Relaxed surfaces of InNNi3 (Pm-3m)

Miller indices refer to the conventional cell with roughly a = 3.8 Å. A slab's termination, or an adsorbate's site, needn't be the most stable one. Unless it was free, the lattice is the bulk crystal's, which may come from another functional.

A (100) slab with H added as an adsorbate (HIn4N4Ni12), relaxed in RPBE with the first 10 atoms held:
21
Lattice="3.9116 3.9116 0 -3.9116 3.9116 0 0 0 20.2074" pbc="T T F"
In 0 0 5.608
In 0 3.912 5.608
Ni -1.956 1.956 6.025
Ni 1.956 1.956 6.025
N -1.956 1.956 7.876
Ni 0 1.956 7.876
N 1.956 1.956 7.876
Ni -1.956 3.912 7.876
Ni 1.956 3.912 7.876
Ni 0 5.867 7.876
Ni -1.956 1.956 9.739
Ni 1.955 1.956 9.829
In 0 0 9.861
In 0 3.912 9.861
Ni 0.01 1.956 11.728
Ni -1.956 3.922 11.727
Ni 1.956 3.902 11.728
Ni -0.01 5.867 11.727
N 1.956 1.956 11.788
N -1.957 1.957 12.264
H -1.957 1.957 13.297

A (100) slab with H added as an adsorbate (HIn4N4Ni12), relaxed in RPBE with the first 10 atoms held:
21
Lattice="3.9116 3.9116 0 -3.9116 3.9116 0 0 0 20.2074" pbc="T T F"
N -1.956 1.956 5.908
N 1.956 1.956 5.908
Ni 0 1.956 6.017
Ni -1.956 3.912 6.017
Ni 1.956 3.912 6.017
Ni 0 5.867 6.017
In 0 0 7.876
Ni -1.956 1.956 7.876
Ni 1.956 1.956 7.876
In 0 3.912 7.876
N -1.956 1.956 9.817
Ni 0.004 1.956 9.825
N 1.956 1.956 9.841
Ni -1.956 3.916 9.825
Ni 1.956 3.907 9.825
Ni -0.004 5.867 9.825
Ni -1.956 1.956 11.66
Ni 1.956 1.956 11.769
In 0 0 12.061
In 0 3.912 12.061
H 1.956 1.956 13.281
